Relaxed point defects in PaRu3 (Pm-3m)

Each is one defect in a periodic cell, named by the atoms that it adds and removes. Nearby atoms may have rearranged, and its site needn't be the most stable one. Unless it was free, the lattice is the bulk crystal's, which may come from another functional.

One Pa vacancy (Pa11Ru36), relaxed in r2SCAN:
47
Lattice="4.0149 8.0297 4.0149 4.0149 4.0149 -8.0297 -8.0297 4.0149 4.0149" pbc="T T T"
Ru 3.986 5.902 -6.151
Ru 6.135 10.119 -4.096
Ru 1.989 5.988 -4.046
Ru -3.966 8.028 -3.966
Pa 0.003 8.013 -4.047
Pa 3.991 8.022 -4.014
Ru -2.123 8.017 -2.123
Ru 6.107 12.041 -2.147
Ru 1.964 3.981 -2.019
Ru 3.999 6.043 -2.012
Ru -0.033 6.059 -2.028
Ru 2.001 8.032 -2.018
Ru -0.035 9.993 -2.029
Ru 4.016 10.059 -2.033
Ru 1.986 12.072 -2.037
Pa -0.028 4.051 -0.027
Ru 2.004 5.98 -0.014
Ru -2.029 6.059 -0.032
Pa -4.047 8.013 0.004
Pa 3.956 8.043 0.03
Ru -2.03 9.993 -0.035
Ru 5.984 10.025 -0.013
Ru 1.999 10.094 -0.022
Pa -0.036 12.01 -0.035
Pa 3.999 12.053 -0.021
Ru 1.879 14.156 -0.035
Pa 0.062 8.031 0.062
Ru -0.035 14.156 1.88
Ru -2.02 3.981 1.964
Ru 1.975 3.985 1.976
Ru -4.046 5.988 1.99
Ru -0.014 5.98 2.004
Ru -2.018 8.032 2.002
Ru -0.023 10.094 2
Ru -2.038 12.072 1.986
Ru 1.977 12.07 1.977
Ru 3.942 9.959 2.126
Ru 2.126 9.959 3.943
Ru -6.151 5.902 3.986
Ru -2.013 6.043 3.999
Pa -4.015 8.022 3.991
Pa 0.029 8.043 3.957
Ru -2.033 10.059 4.016
Pa -0.022 12.053 3.999
Ru -0.014 10.025 5.985
Ru -4.096 10.119 6.135
Ru -2.147 12.041 6.107

One Ru vacancy (Pa12Ru35), relaxed in r2SCAN:
47
Lattice="4.0149 8.0297 4.0149 4.0149 4.0149 -8.0297 -8.0297 4.0149 4.0149" pbc="T T T"
Pa 4.013 4.071 -7.969
Pa 4.017 7.974 -4.075
Ru -2.027 6.037 -4.011
Ru 1.96 6.016 -4.027
Pa 0 8.03 -4.015
Ru 2.027 10.023 -4.019
Ru 6.022 10.037 -4.015
Ru 0.004 2.007 -1.987
Ru -1.984 4.016 -1.984
Ru 2.007 4.015 -2.007
Ru -4.017 6.041 -2.006
Ru 0.005 6.002 -1.992
Ru 4.01 6.023 -2.028
Ru -1.963 8.033 -1.999
Ru 2.038 8.028 -2.023
Ru 0.024 10.036 -2.009
Ru 4.013 10.017 -2.028
Ru -1.96 12.044 -2.005
Ru 2.007 12.045 -2.007
Ru 5.975 12.045 -2.01
Pa -4.019 8.08 -0.052
Ru -6.007 6.037 -0.002
Ru -2.007 6.022 0
Ru 1.992 6.008 0.002
Pa 0.025 8.013 0.008
Pa 4.015 8.03 0
Ru -1.955 10.035 -0.008
Ru 2.013 10.032 0.007
Pa 3.998 12.03 0.009
Pa 0.018 12.056 0.013
Pa 0.004 3.965 0.052
Ru -2.052 4.012 1.999
Ru -4.02 6.042 1.992
Ru 0.002 6.004 2.006
Ru -2.031 8.029 1.984
Ru 2.034 8.028 2.028
Ru 0 10.037 2.007
Ru -2.034 12.046 1.987
Ru -5.974 6.029 4.027
Pa -3.998 8.044 4.006
Pa -0.018 8.018 4.002
Ru -2.013 10.043 4.008
Ru 1.955 10.04 4.023
Pa -0.025 12.061 4.007
Ru -0.024 10.038 6.023
Ru -4.013 10.058 6.043
Ru -2.038 12.046 6.038
